Relaxed structures from a DFT study of XeF2 adsorbed on hydroxylated monoclinic HfO2(-111), with 2.3 terminal OH, 2.3 bridging OH and 2.3 H2O per nm²

They can include metastable forms and reference structures, such as a clean host or a free molecule. Learned potentials proposed many of the starting structures, and made any amorphous part.

A slab (F2H24Hf36O84Xe), relaxed in r2SCAN+rVV10 with the first 54 atoms held:
147
Lattice="11.8704 0 0 -4.9449 11.0328 0 0 0 32" pbc="T T F"
H 5.781 0.335 5.001
H 0.175 4.016 5.002
H 6.436 7.677 5
H 2.74 1.61 5.149
H 3.403 8.965 5.148
O 3.085 2.509 5.249
H 2.27 3.106 5.204
H 9.008 5.277 5.155
O -2.521 6.178 5.25
H 8.532 6.772 5.204
O 3.746 9.864 5.249
H 2.93 10.46 5.204
O 6.57 0.337 5.549
O 7.226 7.679 5.548
O 0.965 4.016 5.55
H 7.351 2.435 5.778
H 1.745 6.111 5.779
H -3.86 9.795 5.774
O 7.866 3.129 6.224
O 2.26 6.805 6.224
O -3.345 10.486 6.223
O 10.631 0.476 6.784
O 5.026 4.154 6.785
O -0.58 7.831 6.784
O 4.208 0.469 6.934
O -1.397 4.146 6.936
O 4.867 7.824 6.936
Hf 9.511 2.274 7.338
Hf 3.906 5.952 7.338
Hf -1.699 9.63 7.337
Hf 3.778 2.548 7.42
Hf -1.828 6.225 7.42
Hf 4.438 9.903 7.42
O 8.237 0.675 7.487
O 2.632 4.353 7.487
O -2.974 8.031 7.483
Hf 6.253 0.118 7.598
O 1.75 1.951 7.561
Hf 0.649 3.796 7.598
O 8.016 5.628 7.565
Hf 6.913 7.473 7.598
O 2.41 9.307 7.561
Hf 0.501 0.396 7.899
Hf 6.766 4.074 7.9
Hf 1.161 7.751 7.899
O 5.815 2.093 8.199
O 0.21 5.771 8.199
O 6.476 9.449 8.198
O -0.583 2.231 8.48
O 5.682 5.909 8.48
O 0.077 9.586 8.479
O 8.479 3.11 8.806
O 2.873 6.789 8.806
O -2.731 10.466 8.805
O 3.737 2.846 9.461
O -1.868 6.522 9.46
O 4.398 10.201 9.461
O 6.618 0.162 9.84
O 1.014 3.837 9.839
O 7.278 7.517 9.84
O 0.206 0.292 10.022
O 6.47 3.969 10.021
O 0.865 7.647 10.022
Hf 5.461 1.995 10.364
Hf -0.143 5.67 10.359
Hf 6.121 9.35 10.362
O 4.206 0.414 10.61
Hf -0.263 2.291 10.62
O -1.398 4.09 10.612
Hf 6 5.968 10.616
O 4.866 7.77 10.611
Hf 0.396 9.647 10.618
O 9.647 1.684 10.812
Hf 8.51 3.483 10.811
O 4.039 5.362 10.809
Hf 2.903 7.163 10.809
O -1.565 9.037 10.81
Hf -2.7 10.839 10.811
Hf 8.393 0.102 11.041
Hf 2.79 3.777 11.043
Hf -2.818 7.456 11.038
O 1.771 1.803 11.402
O 8.037 5.48 11.398
O 2.431 9.16 11.398
O 7.234 1.938 11.575
O 1.626 5.612 11.574
O -3.977 9.293 11.576
O 4.516 2.935 11.944
O -1.089 6.605 11.938
O 5.178 10.29 11.941
O -0.25 2.633 12.637
O 6.013 6.306 12.628
O 0.406 9.989 12.631
O 8.832 3.542 12.947
O 3.222 7.216 12.939
O -2.379 10.894 12.945
O 2.431 3.674 13.195
O -3.173 7.351 13.184
O 3.093 11.03 13.187
Hf 1.482 1.696 13.532
Hf 7.743 5.376 13.525
Hf 2.137 9.058 13.528
Hf 7.593 1.961 13.81
Hf 1.99 5.642 13.801
Hf -3.616 9.316 13.805
O 0.242 0.133 13.895
O 5.603 1.411 13.882
O 6.506 3.817 13.887
O 0.003 5.088 13.909
O 0.896 7.493 13.865
O 6.263 8.765 13.884
Hf 4.473 3.224 13.985
Hf -1.128 6.907 13.967
Hf 5.129 10.578 13.978
Hf -1.274 3.494 14.101
Hf 4.986 7.176 14.088
Hf -0.61 10.854 14.101
O 9.637 1.619 14.484
O 4.032 5.299 14.484
O -1.577 8.971 14.485
O 3.223 1.622 14.639
O 9.488 5.309 14.638
O 3.881 8.977 14.631
O 0.387 2.656 15.202
O 6.661 6.373 15.19
O 1.052 10.02 15.191
H 7.145 7.152 15.535
H 0.904 3.357 15.637
H 1.567 10.73 15.622
O 7.235 1.613 15.834
O -3.972 8.96 15.843
O 1.664 5.406 15.854
H 5.951 2.55 16.186
O 5.165 3.188 16.159
H 0.393 6.314 16.182
O -0.452 6.879 16.157
H 6.598 9.926 16.197
O 5.803 10.546 16.163
H 11.114 0.398 16.304
H 5.57 4.053 16.311
H 7.991 1.719 16.419
H 2.455 5.413 16.4
H -0.174 7.784 16.353
H -3.221 8.957 16.448
F 8.089 4.116 17.184
Xe 8.748 5.94 17.729
F -2.494 7.767 18.266

A slab (F2H24Hf36O84Xe), relaxed in r2SCAN+rVV10 with the first 54 atoms held:
147
Lattice="11.8704 0 0 -4.9449 11.0328 0 0 0 32" pbc="T T F"
H 5.781 0.335 5.001
H 0.175 4.016 5.002
H 6.436 7.677 5
H 2.74 1.61 5.149
H 3.403 8.965 5.148
O 3.085 2.509 5.249
H 2.27 3.106 5.204
H 9.008 5.277 5.155
O -2.521 6.178 5.25
H 8.532 6.772 5.204
O 3.746 9.864 5.249
H 2.93 10.46 5.204
O 6.57 0.337 5.549
O 7.226 7.679 5.548
O 0.965 4.016 5.55
H 7.351 2.435 5.778
H 1.745 6.111 5.779
H -3.86 9.795 5.774
O 7.866 3.129 6.224
O 2.26 6.805 6.224
O -3.345 10.486 6.223
O 10.631 0.476 6.784
O 5.026 4.154 6.785
O -0.58 7.831 6.784
O 4.208 0.469 6.934
O -1.397 4.146 6.936
O 4.867 7.824 6.936
Hf 9.511 2.274 7.338
Hf 3.906 5.952 7.338
Hf -1.699 9.63 7.337
Hf 3.778 2.548 7.42
Hf -1.828 6.225 7.42
Hf 4.438 9.903 7.42
O 8.237 0.675 7.487
O 2.632 4.353 7.487
O -2.974 8.031 7.483
Hf 6.253 0.118 7.598
O 1.75 1.951 7.561
Hf 0.649 3.796 7.598
O 8.016 5.628 7.565
Hf 6.913 7.473 7.598
O 2.41 9.307 7.561
Hf 0.501 0.396 7.899
Hf 6.766 4.074 7.9
Hf 1.161 7.751 7.899
O 5.815 2.093 8.199
O 0.21 5.771 8.199
O 6.476 9.449 8.198
O -0.583 2.231 8.48
O 5.682 5.909 8.48
O 0.077 9.586 8.479
O 8.479 3.11 8.806
O 2.873 6.789 8.806
O -2.731 10.466 8.805
O 3.737 2.845 9.461
O -1.868 6.522 9.459
O 4.399 10.201 9.461
O 6.618 0.162 9.84
O 1.014 3.836 9.839
O 7.278 7.516 9.839
O 0.207 0.293 10.022
O 6.47 3.969 10.021
O 0.865 7.647 10.021
Hf 5.461 1.995 10.363
Hf -0.142 5.67 10.358
Hf 6.121 9.35 10.363
O 4.206 0.414 10.61
Hf -0.264 2.291 10.621
O -1.397 4.09 10.611
Hf 6 5.968 10.616
O 4.866 7.769 10.611
Hf 0.396 9.647 10.618
O 9.647 1.684 10.812
Hf 8.51 3.483 10.811
O 4.039 5.361 10.808
Hf 2.903 7.162 10.809
O -1.565 9.038 10.81
Hf -2.701 10.839 10.811
Hf 8.393 0.102 11.04
Hf 2.789 3.777 11.042
Hf -2.818 7.456 11.037
O 1.77 1.804 11.403
O 8.037 5.48 11.398
O 2.432 9.16 11.397
O 7.234 1.938 11.574
O 1.626 5.612 11.573
O -3.977 9.293 11.575
O 4.516 2.935 11.942
O -1.089 6.604 11.937
O 5.178 10.29 11.941
O -0.251 2.634 12.639
O 6.014 6.305 12.629
O 0.407 9.989 12.63
O 8.833 3.542 12.949
O 3.225 7.214 12.939
O -2.38 10.894 12.945
O 2.432 3.674 13.195
O -3.173 7.352 13.182
O 3.092 11.029 13.186
Hf 1.481 1.695 13.532
Hf 7.744 5.376 13.524
Hf 2.139 9.057 13.526
Hf 7.593 1.96 13.81
Hf 1.991 5.641 13.801
Hf -3.616 9.315 13.805
O 0.243 0.132 13.896
O 5.603 1.409 13.878
O 6.508 3.816 13.889
O 0.004 5.087 13.912
O 0.897 7.493 13.858
O 6.264 8.763 13.883
Hf 4.473 3.222 13.982
Hf -1.127 6.908 13.963
Hf 5.129 10.577 13.978
Hf -1.275 3.494 14.105
Hf 4.988 7.175 14.089
Hf -0.61 10.854 14.099
O 9.637 1.616 14.482
O 4.034 5.296 14.485
O -1.576 8.972 14.482
O 3.223 1.622 14.638
O -2.379 5.315 14.634
O 3.882 8.976 14.63
O 0.387 2.655 15.204
O 6.663 6.367 15.192
O 1.051 10.018 15.19
H 7.149 7.142 15.545
H 0.904 3.353 15.642
H 1.566 10.728 15.621
O 7.231 1.604 15.832
O -3.972 8.952 15.842
O 1.667 5.418 15.855
H 5.956 2.547 16.18
O 5.165 3.181 16.157
H 0.402 6.335 16.18
O -0.439 6.906 16.153
H 6.595 9.92 16.198
O 5.802 10.54 16.164
H 11.111 0.391 16.31
H 5.562 4.052 16.3
H -0.146 7.813 16.316
H 7.985 1.719 16.418
H 2.457 5.429 16.402
H -3.226 8.938 16.452
F 8.322 3.985 17.117
Xe 8.831 5.842 17.721
F -2.553 7.692 18.316

A slab (F2H24Hf36O84Xe), relaxed in r2SCAN+rVV10 with the first 54 atoms held:
147
Lattice="11.8704 0 0 -4.9449 11.0328 0 0 0 32" pbc="T T F"
H 5.781 0.335 5.001
H 0.175 4.016 5.002
H 6.436 7.677 5
H 2.74 1.61 5.149
H 3.403 8.965 5.148
O 3.085 2.509 5.249
H 2.27 3.106 5.204
H 9.008 5.277 5.155
O -2.521 6.178 5.25
H 8.532 6.772 5.204
O 3.746 9.864 5.249
H 2.93 10.46 5.204
O 6.57 0.337 5.549
O 7.226 7.679 5.548
O 0.965 4.016 5.55
H 7.351 2.435 5.778
H 1.745 6.111 5.779
H -3.86 9.795 5.774
O 7.866 3.129 6.224
O 2.26 6.805 6.224
O -3.345 10.486 6.223
O 10.631 0.476 6.784
O 5.026 4.154 6.785
O -0.58 7.831 6.784
O 4.208 0.469 6.934
O -1.397 4.146 6.936
O 4.867 7.824 6.936
Hf 9.511 2.274 7.338
Hf 3.906 5.952 7.338
Hf -1.699 9.63 7.337
Hf 3.778 2.548 7.42
Hf -1.828 6.225 7.42
Hf 4.438 9.903 7.42
O 8.237 0.675 7.487
O 2.632 4.353 7.487
O -2.974 8.031 7.483
Hf 6.253 0.118 7.598
O 1.75 1.951 7.561
Hf 0.649 3.796 7.598
O 8.016 5.628 7.565
Hf 6.913 7.473 7.598
O 2.41 9.307 7.561
Hf 0.501 0.396 7.899
Hf 6.766 4.074 7.9
Hf 1.161 7.751 7.899
O 5.815 2.093 8.199
O 0.21 5.771 8.199
O 6.476 9.449 8.198
O -0.583 2.231 8.48
O 5.682 5.909 8.48
O 0.077 9.586 8.479
O 8.479 3.11 8.806
O 2.873 6.789 8.806
O -2.731 10.466 8.805
O 3.738 2.846 9.461
O -1.868 6.524 9.462
O 4.398 10.199 9.46
O 6.618 0.161 9.84
O 1.013 3.84 9.84
O 7.279 7.514 9.839
O 0.205 0.291 10.022
O 6.471 3.97 10.022
O 0.865 7.647 10.021
Hf 5.46 1.995 10.362
Hf -0.144 5.673 10.364
Hf 6.122 9.347 10.359
O 4.205 0.414 10.611
Hf -0.264 2.292 10.618
O -1.399 4.092 10.611
Hf 6.002 5.969 10.62
O 4.868 7.768 10.612
Hf 0.395 9.646 10.616
O 9.646 1.682 10.811
Hf 8.51 3.484 10.811
O 4.041 5.362 10.811
Hf 2.905 7.161 10.811
O -1.566 9.039 10.809
Hf -2.703 10.84 10.809
Hf 8.392 0.1 11.038
Hf 2.788 3.78 11.041
Hf -2.816 7.455 11.043
O 1.771 1.805 11.398
O 8.036 5.481 11.403
O 2.432 9.158 11.398
O 7.233 1.937 11.576
O 1.628 5.616 11.575
O -3.979 9.289 11.574
O 4.518 2.935 11.941
O -1.089 6.613 11.944
O 5.176 10.282 11.938
O -0.254 2.634 12.631
O 6.015 6.311 12.637
O 0.408 9.983 12.628
O 8.831 3.538 12.945
O 3.227 7.22 12.947
O -2.383 10.893 12.939
O 2.433 3.675 13.186
O -3.174 7.351 13.196
O 3.092 11.029 13.184
Hf 1.477 1.702 13.527
Hf 7.747 5.373 13.532
Hf 2.138 9.054 13.525
Hf 7.595 1.961 13.805
Hf 1.988 5.639 13.81
Hf -3.616 9.319 13.801
O 0.236 0.138 13.864
O 5.603 1.41 13.884
O 6.508 3.811 13.894
O -0.002 5.088 13.882
O 0.901 7.494 13.888
O 6.268 8.765 13.91
Hf 4.469 3.222 13.978
Hf -1.132 6.901 13.985
Hf 5.137 10.584 13.967
Hf -1.27 3.499 14.101
Hf 4.991 7.172 14.102
Hf -0.619 10.854 14.087
O 9.633 1.616 14.484
O 4.032 5.296 14.484
O -1.573 8.976 14.484
O 3.221 1.621 14.63
O 9.488 5.299 14.639
O 3.883 8.986 14.638
O 0.392 2.665 15.19
O 6.652 6.333 15.202
O 1.056 10.051 15.189
H 1.54 10.83 15.534
H 0.906 3.375 15.621
H 7.169 7.033 15.639
O 7.238 1.606 15.843
O 1.63 5.286 15.834
O -3.941 9.086 15.854
H 5.938 2.572 16.197
O 5.144 3.191 16.163
H 0.346 6.222 16.186
O -0.44 6.861 16.159
H 6.66 9.995 16.182
O 5.814 10.558 16.156
H 5.509 4.076 16.303
H -0.034 7.725 16.315
H 11.034 0.431 16.352
H 7.989 1.603 16.448
H 2.387 5.389 16.419
H -3.149 9.095 16.401
F 2.469 7.802 17.198
Xe 3.139 9.626 17.73
F 8.725 0.419 18.254

A slab (F2H24Hf36O84Xe), relaxed in r2SCAN+rVV10 with the first 54 atoms held:
147
Lattice="11.8704 0 0 -4.9449 11.0328 0 0 0 32" pbc="T T F"
H 5.781 0.335 5.001
H 0.175 4.016 5.002
H 6.436 7.677 5
H 2.74 1.61 5.149
H 3.403 8.965 5.148
O 3.085 2.509 5.249
H 2.27 3.106 5.204
H 9.008 5.277 5.155
O -2.521 6.178 5.25
H 8.532 6.772 5.204
O 3.746 9.864 5.249
H 2.93 10.46 5.204
O 6.57 0.337 5.549
O 7.226 7.679 5.548
O 0.965 4.016 5.55
H 7.351 2.435 5.778
H 1.745 6.111 5.779
H -3.86 9.795 5.774
O 7.866 3.129 6.224
O 2.26 6.805 6.224
O -3.345 10.486 6.223
O 10.631 0.476 6.784
O 5.026 4.154 6.785
O -0.58 7.831 6.784
O 4.208 0.469 6.934
O -1.397 4.146 6.936
O 4.867 7.824 6.936
Hf 9.511 2.274 7.338
Hf 3.906 5.952 7.338
Hf -1.699 9.63 7.337
Hf 3.778 2.548 7.42
Hf -1.828 6.225 7.42
Hf 4.438 9.903 7.42
O 8.237 0.675 7.487
O 2.632 4.353 7.487
O -2.974 8.031 7.483
Hf 6.253 0.118 7.598
O 1.75 1.951 7.561
Hf 0.649 3.796 7.598
O 8.016 5.628 7.565
Hf 6.913 7.473 7.598
O 2.41 9.307 7.561
Hf 0.501 0.396 7.899
Hf 6.766 4.074 7.9
Hf 1.161 7.751 7.899
O 5.815 2.093 8.199
O 0.21 5.771 8.199
O 6.476 9.449 8.198
O -0.583 2.231 8.48
O 5.682 5.909 8.48
O 0.077 9.586 8.479
O 8.479 3.11 8.806
O 2.873 6.789 8.806
O -2.731 10.466 8.805
O 3.74 2.86 9.461
O -1.861 6.537 9.46
O 4.403 10.213 9.457
O 6.62 0.166 9.837
O 1.018 3.843 9.839
O 7.282 7.516 9.84
O 0.206 0.295 10.022
O 6.469 3.973 10.022
O 0.864 7.647 10.025
Hf 5.46 1.997 10.36
Hf -0.141 5.67 10.36
Hf 6.123 9.35 10.359
O 4.202 0.414 10.584
Hf -0.262 2.296 10.613
O -1.402 4.088 10.575
Hf 5.998 5.975 10.623
O 4.863 7.77 10.589
Hf 0.399 9.65 10.618
O 9.655 1.687 10.836
Hf 8.51 3.491 10.809
O 4.042 5.365 10.826
Hf 2.903 7.168 10.81
O -1.555 9.032 10.839
Hf -2.699 10.84 10.808
Hf 8.393 0.104 11.037
Hf 2.787 3.784 11.049
Hf -2.817 7.45 11.043
O 1.773 1.808 11.392
O 8.03 5.486 11.397
O 2.436 9.167 11.39
O 7.235 1.944 11.571
O 1.628 5.618 11.58
O -3.975 9.292 11.568
O 4.505 2.919 11.945
O 5.167 10.265 11.937
O -1.115 6.535 11.956
O -0.213 2.715 12.625
O 6.027 6.354 12.636
O 0.435 10.053 12.617
O 8.851 3.562 12.937
O 3.248 7.24 12.942
O -2.364 10.912 12.936
O 8.046 0.011 13.185
O 2.427 3.689 13.212
O -3.167 7.367 13.196
Hf 1.498 1.705 13.515
Hf 7.751 5.391 13.525
Hf 2.144 9.07 13.52
O 0.86 7.523 13.698
O 0.231 0.15 13.784
Hf 7.603 1.978 13.8
O 6.515 3.825 13.848
Hf 2.019 5.689 13.806
Hf -3.61 9.336 13.795
O 5.618 1.423 13.914
O 6.279 8.778 13.939
Hf 4.48 3.234 13.979
Hf -1.118 6.924 13.981
Hf 5.134 10.59 13.967
Hf -1.261 3.512 14.088
O 0.059 5.102 14.093
Hf 4.996 7.191 14.116
Hf -0.601 10.873 14.091
O 4.061 5.274 14.442
O 9.643 1.649 14.467
O -1.564 8.992 14.467
O 3.221 1.629 14.645
O -2.379 5.316 14.635
O 3.891 9.003 14.63
O 0.344 2.54 15.211
O 6.651 6.327 15.205
O 1.041 10.001 15.192
H 1.564 10.693 15.636
H 7.169 7.002 15.671
O 7.271 1.671 15.838
H 0.838 3.075 15.845
O 1.938 6.216 15.806
O -3.906 9.179 15.854
H 11.182 0.581 16.132
H 0.559 6.692 16.145
O -0.401 7.082 16.136
O 5.864 10.717 16.128
H 5.982 2.616 16.192
O 5.186 3.237 16.154
H -0.267 8.036 16.231
H 6.667 10.108 16.188
H 5.564 4.119 16.287
H 8.046 1.711 16.406
H -3.109 9.198 16.389
H 2.524 5.817 16.452
F 8.306 4.242 17.538
Xe -1.575 4.235 17.625
F 0.431 4.159 17.684

A slab (F2H24Hf36O84Xe), relaxed in r2SCAN+rVV10 with the first 54 atoms held:
147
Lattice="11.8704 0 0 -4.9449 11.0328 0 0 0 32" pbc="T T F"
H 5.781 0.335 5.001
H 0.175 4.016 5.002
H 6.436 7.677 5
H 2.74 1.61 5.149
H 3.403 8.965 5.148
O 3.085 2.509 5.249
H 2.27 3.106 5.204
H 9.008 5.277 5.155
O -2.521 6.178 5.25
H 8.532 6.772 5.204
O 3.746 9.864 5.249
H 2.93 10.46 5.204
O 6.57 0.337 5.549
O 7.226 7.679 5.548
O 0.965 4.016 5.55
H 7.351 2.435 5.778
H 1.745 6.111 5.779
H -3.86 9.795 5.774
O 7.866 3.129 6.224
O 2.26 6.805 6.224
O -3.345 10.486 6.223
O 10.631 0.476 6.784
O 5.026 4.154 6.785
O -0.58 7.831 6.784
O 4.208 0.469 6.934
O -1.397 4.146 6.936
O 4.867 7.824 6.936
Hf 9.511 2.274 7.338
Hf 3.906 5.952 7.338
Hf -1.699 9.63 7.337
Hf 3.778 2.548 7.42
Hf -1.828 6.225 7.42
Hf 4.438 9.903 7.42
O 8.237 0.675 7.487
O 2.632 4.353 7.487
O -2.974 8.031 7.483
Hf 6.253 0.118 7.598
O 1.75 1.951 7.561
Hf 0.649 3.796 7.598
O 8.016 5.628 7.565
Hf 6.913 7.473 7.598
O 2.41 9.307 7.561
Hf 0.501 0.396 7.899
Hf 6.766 4.074 7.9
Hf 1.161 7.751 7.899
O 5.815 2.093 8.199
O 0.21 5.771 8.199
O 6.476 9.449 8.198
O -0.583 2.231 8.48
O 5.682 5.909 8.48
O 0.077 9.586 8.479
O 8.479 3.11 8.806
O 2.873 6.789 8.806
O -2.731 10.466 8.805
O 3.74 2.861 9.441
O -1.874 6.522 9.454
O 4.393 10.21 9.456
O 6.616 0.162 9.831
O 1 3.847 9.831
O 7.274 7.516 9.829
O 0.194 0.298 10.02
O 6.463 3.967 10.027
O 0.86 7.649 10.013
Hf -0.137 5.681 10.348
Hf 6.125 9.354 10.349
Hf 5.473 1.992 10.351
O 4.192 0.414 10.556
O -1.4 4.095 10.598
Hf 6.006 5.966 10.64
O 4.862 7.768 10.582
Hf 0.387 9.647 10.611
Hf -0.282 2.306 10.665
O 9.657 1.669 10.823
O 4.053 5.355 10.841
Hf 2.904 7.174 10.817
O -1.568 9.034 10.821
Hf -2.716 10.859 10.81
Hf 8.499 3.495 10.854
Hf 2.768 3.78 11.014
Hf -2.848 7.455 11.045
Hf 8.369 0.101 11.058
O 1.737 1.83 11.37
O 8.032 5.494 11.392
O 2.423 9.165 11.379
O -3.985 9.303 11.548
O 7.243 1.929 11.566
O 1.627 5.626 11.552
O 4.441 2.847 11.898
O -1.092 6.598 11.918
O 5.154 10.232 11.938
O 6.057 6.416 12.64
O 0.412 10.057 12.6
O -0.296 2.691 12.721
O 8.902 3.585 12.915
O 3.257 7.233 12.929
O -2.37 10.93 12.914
O 8.029 0.007 13.17
O 2.427 3.695 13.155
O -3.187 7.398 13.158
Hf 1.477 1.727 13.519
O 6.386 3.833 13.492
Hf 2.147 9.093 13.524
Hf 7.769 5.335 13.572
O 0.191 0.139 13.683
O 0.887 7.516 13.697
Hf 2.004 5.672 13.78
Hf -3.608 9.361 13.783
O 5.616 1.43 13.885
Hf 7.597 2.038 13.853
Hf 4.46 3.246 13.917
Hf -1.131 6.984 13.948
O 0.031 5.083 13.983
O 6.307 8.758 14.032
Hf 5.11 10.59 13.976
Hf 4.992 7.176 14.121
Hf -0.615 10.885 14.093
O 9.662 1.569 14.379
O 4.037 5.273 14.419
O -1.574 9.008 14.426
Hf -1.383 3.566 14.455
O 3.236 1.634 14.627
O -2.34 5.498 14.593
O 3.881 8.975 14.626
O 0.49 2.561 15.121
F 8.128 3.593 15.227
O 6.576 6.168 15.214
O 1.026 9.994 15.161
H 1.569 10.714 15.584
O 7.247 1.224 15.784
O 1.837 6.008 15.805
O -3.788 9.673 15.823
H 7.102 6.598 15.9
H 0.725 2.753 16.031
O 5.332 3.271 16.04
H 5.979 2.527 16.14
H 5.865 4.081 16.098
O -0.416 7.178 16.093
H -0.135 8.105 16.139
O 5.789 10.752 16.119
H 0.444 6.657 16.178
H 6.712 10.328 16.18
H 10.861 0.667 16.268
H 7.955 1.422 16.408
F -1.383 3.573 16.414
H 2.492 5.647 16.407
H -3.06 9.472 16.414
Xe 8.691 5.985 18.151

A slab (F2H24Hf36O84Xe), relaxed in r2SCAN+rVV10 with the first 54 atoms held:
147
Lattice="11.8704 0 0 -4.9449 11.0328 0 0 0 32" pbc="T T F"
H 5.781 0.335 5.001
H 0.175 4.016 5.002
H 6.436 7.677 5
H 2.74 1.61 5.149
H 3.403 8.965 5.148
O 3.085 2.509 5.249
H 2.27 3.106 5.204
H 9.008 5.277 5.155
O -2.521 6.178 5.25
H 8.532 6.772 5.204
O 3.746 9.864 5.249
H 2.93 10.46 5.204
O 6.57 0.337 5.549
O 7.226 7.679 5.548
O 0.965 4.016 5.55
H 7.351 2.435 5.778
H 1.745 6.111 5.779
H -3.86 9.795 5.774
O 7.866 3.129 6.224
O 2.26 6.805 6.224
O -3.345 10.486 6.223
O 10.631 0.476 6.784
O 5.026 4.154 6.785
O -0.58 7.831 6.784
O 4.208 0.469 6.934
O -1.397 4.146 6.936
O 4.867 7.824 6.936
Hf 9.511 2.274 7.338
Hf 3.906 5.952 7.338
Hf -1.699 9.63 7.337
Hf 3.778 2.548 7.42
Hf -1.828 6.225 7.42
Hf 4.438 9.903 7.42
O 8.237 0.675 7.487
O 2.632 4.353 7.487
O -2.974 8.031 7.483
Hf 6.253 0.118 7.598
O 1.75 1.951 7.561
Hf 0.649 3.796 7.598
O 8.016 5.628 7.565
Hf 6.913 7.473 7.598
O 2.41 9.307 7.561
Hf 0.501 0.396 7.899
Hf 6.766 4.074 7.9
Hf 1.161 7.751 7.899
O 5.815 2.093 8.199
O 0.21 5.771 8.199
O 6.476 9.449 8.198
O -0.583 2.231 8.48
O 5.682 5.909 8.48
O 0.077 9.586 8.479
O 8.479 3.11 8.806
O 2.873 6.789 8.806
O -2.731 10.466 8.805
O 4.38 10.16 9.45
O 3.74 2.819 9.451
O -1.884 6.488 9.476
O 6.611 0.164 9.831
O 7.268 7.486 9.83
O 1.001 3.872 9.868
O 0.185 0.287 10.017
O 6.467 3.971 10.003
O 0.856 7.631 10.022
Hf 5.456 1.982 10.36
Hf -0.143 5.673 10.372
Hf 6.122 9.357 10.351
O 4.209 0.393 10.611
O -1.417 4.104 10.622
Hf 5.95 5.943 10.566
Hf 0.389 9.639 10.616
Hf -0.279 2.305 10.668
O 4.011 5.361 10.733
O 4.898 7.748 10.702
O 9.631 1.699 10.807
Hf 8.507 3.493 10.834
Hf 2.897 7.181 10.821
O -1.57 9.003 10.794
Hf -2.705 10.829 10.798
Hf 8.381 0.107 11.013
Hf 2.795 3.767 11.027
Hf -2.832 7.447 11.043
O 1.774 1.785 11.331
O 2.413 9.17 11.369
O 7.874 5.509 11.493
O -3.982 9.275 11.536
O 7.235 1.961 11.565
O 1.64 5.661 11.645
O 4.542 2.916 11.93
O 5.174 10.316 11.892
O -1.093 6.574 11.978
O 0.391 9.931 12.634
O -0.23 2.664 12.671
O 5.67 5.948 12.797
O 3.239 7.32 12.943
O -2.362 10.844 12.903
O 8.859 3.558 12.981
O 8.024 0.002 13.116
O 2.443 3.65 13.069
O -3.242 7.346 13.156
Hf 1.498 1.682 13.46
Hf 2.126 9.084 13.539
O 4.608 5.321 13.621
Hf 7.757 5.337 13.599
O 0.25 0.098 13.761
Hf 7.626 1.95 13.792
Hf 2.035 5.629 13.805
O 6.223 8.746 13.791
Hf -3.628 9.304 13.759
O 5.617 1.369 13.859
Hf 5.142 10.657 13.913
Hf 4.488 3.124 14.002
O 6.572 3.746 14.024
Hf -1.101 6.939 13.987
O 0.912 7.48 13.975
O 0.146 5.099 14.148
Hf -0.616 10.819 14.113
Hf -1.242 3.508 14.321
Hf 4.873 7.377 14.274
O 9.646 1.599 14.43
O -2.359 5.378 14.55
O -1.593 8.938 14.457
O 3.234 1.54 14.583
O 3.885 9.162 14.656
O 0.51 2.454 15.14
O 3.002 4.317 15.243
O 6.591 6.402 15.193
O 1.072 10.036 15.177
F 3.224 6.748 15.444
H 7.128 7.094 15.627
H 1.589 10.759 15.592
O 7.299 1.489 15.815
H 1.036 2.979 15.755
O -3.989 9.005 15.792
H 3.317 4.758 16.037
O 5.871 10.688 16.095
H 11.195 0.545 16.172
H 6.04 2.404 16.191
O 5.247 3.037 16.214
H 6.65 10.06 16.159
F -1.386 3.79 16.302
O -0.907 6.665 16.291
H -3.196 8.968 16.335
H 8.089 1.508 16.365
H 5.668 3.892 16.38
H -1.06 5.71 16.458
H -0.066 6.911 16.691
Xe -1.338 11.03 17.713
